Relaxed crystal structures

Hf3N2 (R-3m), relaxed in PBEsol:
{"group": "R-3m", "cell": {"a": 3.194, "c": 23.113}, "sites": [["Hf", "3a", 0, 0, 0], ["Hf", "6c", 0, 0, 0.2211], ["N", "6c", 0, 0, 0.3889]]}
